Relaxed surfaces of Ni40CuIrTe32 (Pm)

Miller indices refer to the conventional cell with roughly a = 15.1 Å, b = 7.5 Å, c = 12.3 Å, beta = 89.5°. A slab's termination, or an adsorbate's site, needn't be the most stable one. Unless it was free, the lattice is the bulk crystal's, which may come from another functional.

A (001) slab (1 Cu, 1 Ir, 40 Ni and 32 Te atoms, net moment 1 μB), relaxed in r2SCAN with the first 24 atoms held:
74
Lattice="7.5287 0 0 0 14.9903 0 0 0 24.1326" pbc="T T F"
Te 1.88 2.802 10.695
Te 5.649 2.802 10.695
Ni 0 4.702 10.712
Ni 3.764 4.696 10.713
Te 1.886 6.545 10.703
Te 5.643 6.545 10.703
Te 1.883 10.31 10.66
Te 5.646 10.31 10.66
Ni 0 12.188 10.673
Ni 3.764 12.177 10.668
Te 1.886 14.023 10.652
Te 5.643 14.023 10.652
Te 0 0.754 13.334
Te 3.764 0.772 13.317
Ni 1.876 2.616 13.29
Ni 5.653 2.616 13.29
Te 0 4.511 13.301
Te 3.764 4.5 13.299
Te 0 8.292 13.3
Te 3.764 8.277 13.306
Ni 1.833 10.138 13.259
Ni 5.696 10.138 13.259
Te 0 12.035 13.301
Te 3.764 12.067 13.272
Te 0 4.663 7.206
Te 3.764 4.655 7.206
Te 0 12.157 7.154
Te 3.764 12.16 7.15
Te 0 0.944 7.325
Te 3.764 0.948 7.317
Te 0 8.421 7.33
Te 3.764 8.418 7.327
Ni 1.884 12.183 8.811
Ni 5.645 12.183 8.811
Ni 0 2.839 8.935
Ni 3.764 2.835 8.936
Ni 1.883 4.691 8.869
Ni 5.646 4.691 8.869
Ni 0 6.511 8.916
Ni 3.764 6.508 8.911
Ni 0 10.345 8.902
Ni 3.764 10.342 8.892
Ni 0 13.999 8.875
Ni 3.764 14.001 8.869
Ni 1.885 0.926 8.978
Ni 5.644 0.926 8.978
Ni 1.883 8.409 8.985
Ni 5.645 8.409 8.985
Ni 1.88 4.48 15.048
Ni 5.649 4.48 15.048
Ni 0 6.417 15.007
Ni 3.764 6.408 14.988
Ni 1.869 12.047 15.01
Ni 5.659 12.047 15.01
Ni 0 13.923 15.039
Ni 3.764 13.927 14.97
Ni 1.883 0.793 15.129
Ni 5.646 0.793 15.129
Ni 0 2.619 15.142
Ni 3.764 2.621 15.141
Ni 1.841 8.309 15.106
Ni 5.688 8.309 15.106
Ir 3.764 10.154 15.122
Ni 0 10.106 15.215
Te 1.887 6.368 16.656
Te 5.641 6.368 16.656
Cu 0 12.082 16.685
Ni 3.764 12.165 16.689
Te 1.881 2.686 16.795
Te 5.647 2.686 16.795
Te 1.916 13.938 16.823
Te 5.613 13.938 16.823
Te 1.897 10.161 16.966
Te 5.632 10.161 16.966

A (001) slab (1 Cu, 1 Ir, 40 Ni and 32 Te atoms, net moment 1 μB), relaxed in r2SCAN with the first 38 atoms held:
74
Lattice="7.5287 0 0 0 14.9903 0 0 0 24.1326" pbc="T T F"
Te 1.897 10.161 5.917
Te 5.632 10.161 5.917
Te 1.881 2.686 6.088
Te 5.647 2.686 6.088
Te 1.916 13.938 6.059
Te 5.613 13.938 6.059
Te 1.887 6.368 6.227
Te 5.641 6.368 6.227
Cu 0 12.082 6.197
Ni 3.764 12.165 6.194
Ni 0 2.619 7.74
Ni 3.764 2.621 7.742
Ni 0 10.106 7.667
Ni 1.883 0.793 7.754
Ni 5.646 0.793 7.754
Ni 1.88 4.48 7.835
Ni 5.649 4.48 7.835
Ni 1.841 8.309 7.776
Ni 5.688 8.309 7.776
Ir 3.764 10.154 7.76
Ni 0 13.923 7.844
Ni 0 6.417 7.876
Ni 3.764 6.408 7.895
Ni 1.869 12.047 7.873
Ni 5.659 12.047 7.873
Ni 3.764 13.927 7.912
Te 0 0.754 9.549
Te 3.764 0.772 9.566
Ni 1.876 2.616 9.592
Ni 5.653 2.616 9.592
Te 0 4.511 9.582
Te 3.764 4.5 9.584
Te 0 8.292 9.583
Te 3.764 8.277 9.576
Ni 1.833 10.138 9.624
Ni 5.696 10.138 9.624
Te 0 12.035 9.581
Te 3.764 12.067 9.611
Te 1.879 2.803 12.195
Te 5.649 2.803 12.195
Ni 0 4.689 12.194
Ni 3.764 4.68 12.191
Te 1.883 6.534 12.183
Te 5.645 6.534 12.183
Te 1.881 10.3 12.211
Te 5.648 10.3 12.211
Ni 0 12.186 12.203
Ni 3.764 12.175 12.203
Te 1.884 14.031 12.191
Te 5.645 14.031 12.191
Ni 1.884 0.917 13.892
Ni 5.644 0.917 13.892
Ni 1.883 8.405 13.893
Ni 5.646 8.405 13.893
Ni 0 2.835 13.96
Ni 3.764 2.831 13.959
Ni 1.883 4.688 14.027
Ni 5.646 4.688 14.027
Ni 0 6.507 13.974
Ni 3.764 6.504 13.976
Ni 0 10.341 13.967
Ni 3.764 10.338 13.974
Ni 1.884 12.188 14.042
Ni 5.645 12.188 14.042
Ni 0 14.004 13.976
Ni 3.764 14.005 13.979
Te 0 0.929 15.549
Te 0 8.426 15.549
Te 3.764 0.932 15.556
Te 3.764 8.423 15.551
Te 0 4.66 15.688
Te 3.764 4.653 15.687
Te 0 12.164 15.699
Te 3.764 12.166 15.701

A (001) slab with H added as an adsorbate (1 Cu, 1 H, 1 Ir, 40 Ni and 32 Te atoms, net moment 0.7 μB), relaxed in r2SCAN with the first 36 atoms held:
75
Lattice="7.5287 0 0 0 14.9903 0 0 0 24.1326" pbc="T T F"
Te 0 12.157 5.904
Te 3.764 12.16 5.9
Te 0 4.663 5.956
Te 3.764 4.655 5.956
Te 0 0.944 6.075
Te 3.764 0.948 6.067
Te 0 8.421 6.08
Te 3.764 8.418 6.077
Ni 1.883 4.691 7.619
Ni 5.646 4.691 7.619
Ni 3.764 10.342 7.642
Ni 1.884 12.183 7.561
Ni 5.645 12.183 7.561
Ni 0 13.999 7.625
Ni 3.764 14.001 7.619
Ni 1.885 0.926 7.728
Ni 5.644 0.926 7.728
Ni 0 2.839 7.685
Ni 3.764 2.835 7.686
Ni 0 6.511 7.666
Ni 3.764 6.508 7.661
Ni 1.883 8.409 7.735
Ni 5.645 8.409 7.735
Ni 0 10.345 7.652
Te 1.88 2.802 9.445
Te 5.649 2.802 9.445
Te 1.883 10.31 9.41
Te 5.646 10.31 9.41
Ni 0 12.188 9.423
Ni 3.764 12.177 9.418
Te 1.886 14.023 9.402
Te 5.643 14.023 9.402
Ni 0 4.702 9.462
Ni 3.764 4.696 9.463
Te 1.886 6.545 9.453
Te 5.643 6.545 9.453
Te 3.764 8.253 12.039
Ni 1.841 10.091 12.005
Ni 5.688 10.091 12.005
Te 0 12.032 12.026
Te 3.764 12.082 12.009
Te 0 0.793 12.052
Te 3.764 0.798 12.054
Ni 1.872 2.651 12.064
Ni 5.657 2.651 12.064
Te 0 4.525 12.071
Te 3.764 4.515 12.072
Te 0 8.284 12.069
Ni 1.889 12.067 13.737
Ni 5.639 12.067 13.737
Ni 0 13.941 13.742
Ni 3.764 13.932 13.733
Ni 1.88 0.808 13.848
Ni 5.649 0.808 13.848
Ni 1.881 4.486 13.829
Ni 5.648 4.486 13.829
Ni 0 6.419 13.784
Ni 3.764 6.418 13.759
Ir 3.764 10.164 13.837
Ni 0 2.624 13.904
Ni 3.764 2.626 13.901
Ni 1.851 8.298 13.864
Ni 5.678 8.298 13.864
Ni 0 10.114 13.922
Te 1.888 6.372 15.431
Te 5.641 6.372 15.431
Cu 0 12.084 15.377
Te 1.906 13.949 15.529
Te 5.623 13.949 15.529
Te 1.882 2.673 15.554
Te 5.647 2.673 15.554
Ni 3.764 12.116 15.608
Te 1.899 10.177 15.684
Te 5.63 10.177 15.684
H 3.764 12.258 17.07

A (001) slab with H added as an adsorbate (1 Cu, 1 H, 1 Ir, 40 Ni and 32 Te atoms, net moment 1.5 μB), relaxed in r2SCAN with the first 36 atoms held:
75
Lattice="7.5287 0 0 0 14.9903 0 0 0 24.1326" pbc="T T F"
Te 0 12.157 5.904
Te 3.764 12.16 5.9
Te 0 4.663 5.956
Te 3.764 4.655 5.956
Te 0 0.944 6.075
Te 3.764 0.948 6.067
Te 0 8.421 6.08
Te 3.764 8.418 6.077
Ni 1.883 4.691 7.619
Ni 5.646 4.691 7.619
Ni 3.764 10.342 7.642
Ni 1.884 12.183 7.561
Ni 5.645 12.183 7.561
Ni 0 13.999 7.625
Ni 3.764 14.001 7.619
Ni 1.885 0.926 7.728
Ni 5.644 0.926 7.728
Ni 0 2.839 7.685
Ni 3.764 2.835 7.686
Ni 0 6.511 7.666
Ni 3.764 6.508 7.661
Ni 1.883 8.409 7.735
Ni 5.645 8.409 7.735
Ni 0 10.345 7.652
Te 1.88 2.802 9.445
Te 5.649 2.802 9.445
Te 1.883 10.31 9.41
Te 5.646 10.31 9.41
Ni 0 12.188 9.423
Ni 3.764 12.177 9.418
Te 1.886 14.023 9.402
Te 5.643 14.023 9.402
Ni 0 4.702 9.462
Ni 3.764 4.696 9.463
Te 1.886 6.545 9.453
Te 5.643 6.545 9.453
Te 3.763 0.8 12.021
Te 7.521 0.782 12.032
Ni 1.875 2.666 12.045
Te 3.801 8.244 12.02
Ni 1.926 10.081 12.046
Te 3.772 12.039 11.999
Ni 5.653 2.645 12.058
Te 3.77 4.5 12.059
Te 7.525 4.52 12.063
Te 7.521 8.328 12.087
Ni 5.571 10.121 12.057
Te 7.502 11.991 12.077
Ni 1.897 12.047 13.696
Ni 0.016 13.952 13.728
Ni 3.729 13.95 13.668
Ni 1.879 0.824 13.812
Ni 5.641 0.798 13.836
Ni 1.88 4.466 13.822
Ni 5.653 4.471 13.822
Ni 0.004 6.412 13.769
Ni 3.779 6.371 13.767
Ni 1.871 8.149 13.775
Ni 5.603 11.991 13.785
Ni 0 2.612 13.889
Ni 3.763 2.616 13.891
Ni 5.715 8.295 13.866
Ni 0.188 10.053 14.043
Ir 3.685 9.963 14.113
H 3.325 8.587 14.841
Te 1.867 6.32 15.445
Te 5.659 6.348 15.428
Cu 0.008 12.153 15.391
Ni 3.698 12.204 15.411
Te 1.879 2.653 15.544
Te 5.648 2.658 15.541
Te 5.592 13.929 15.497
Te 1.906 14.004 15.528
Te 5.751 10.179 15.695
Te 1.881 10.486 16.007

A (001) slab (1 Cu, 1 Ir, 40 Ni and 32 Te atoms, net moment 0.5 μB), relaxed in r2SCAN with the first 36 atoms held:
74
Lattice="7.5287 0 0 0 14.9903 0 0 0 24.1326" pbc="T T F"
Te 0 12.157 5.904
Te 3.764 12.16 5.9
Te 0 4.663 5.956
Te 3.764 4.655 5.956
Te 0 0.944 6.075
Te 3.764 0.948 6.067
Te 0 8.421 6.08
Te 3.764 8.418 6.077
Ni 1.883 4.691 7.619
Ni 5.646 4.691 7.619
Ni 3.764 10.342 7.642
Ni 1.884 12.183 7.561
Ni 5.645 12.183 7.561
Ni 0 13.999 7.625
Ni 3.764 14.001 7.619
Ni 1.885 0.926 7.728
Ni 5.644 0.926 7.728
Ni 0 2.839 7.685
Ni 3.764 2.835 7.686
Ni 0 6.511 7.666
Ni 3.764 6.508 7.661
Ni 1.883 8.409 7.735
Ni 5.645 8.409 7.735
Ni 0 10.345 7.652
Te 1.88 2.802 9.445
Te 5.649 2.802 9.445
Te 1.883 10.31 9.41
Te 5.646 10.31 9.41
Ni 0 12.188 9.423
Ni 3.764 12.177 9.418
Te 1.886 14.023 9.402
Te 5.643 14.023 9.402
Ni 0 4.702 9.462
Ni 3.764 4.696 9.463
Te 1.886 6.545 9.453
Te 5.643 6.545 9.453
Te 3.764 0.812 12.041
Te 3.762 8.259 12.041
Ni 1.848 10.092 12.007
Ni 5.671 10.096 12.008
Te 7.527 12.042 12.021
Te 3.77 12.07 11.99
Te -0.001 0.791 12.06
Ni 1.873 2.65 12.072
Ni 5.654 2.649 12.074
Te 3.763 4.519 12.072
Te 7.528 4.528 12.074
Te 7.524 8.288 12.073
Ni 5.661 12.049 13.72
Ni 1.871 12.055 13.709
Ni 0.002 13.941 13.749
Ni 3.763 13.944 13.681
Ni 1.878 4.493 13.83
Ni 5.647 4.493 13.83
Ni 3.762 6.426 13.761
Ni 7.526 6.426 13.789
Ni 1.883 0.806 13.864
Ni 5.645 0.804 13.865
Ni -0.001 2.628 13.907
Ni 3.764 2.631 13.902
Ni 1.839 8.313 13.879
Ni 5.681 8.314 13.877
Ni 7.528 10.121 13.949
Ir 3.758 10.154 13.853
Te 1.888 6.38 15.434
Te 5.636 6.38 15.433
Cu 0.007 12.103 15.402
Ni 3.762 12.172 15.406
Te 1.921 13.943 15.54
Te 5.61 13.94 15.54
Te 1.882 2.679 15.555
Te 5.646 2.679 15.555
Te 1.897 10.187 15.704
Te 5.626 10.198 15.706
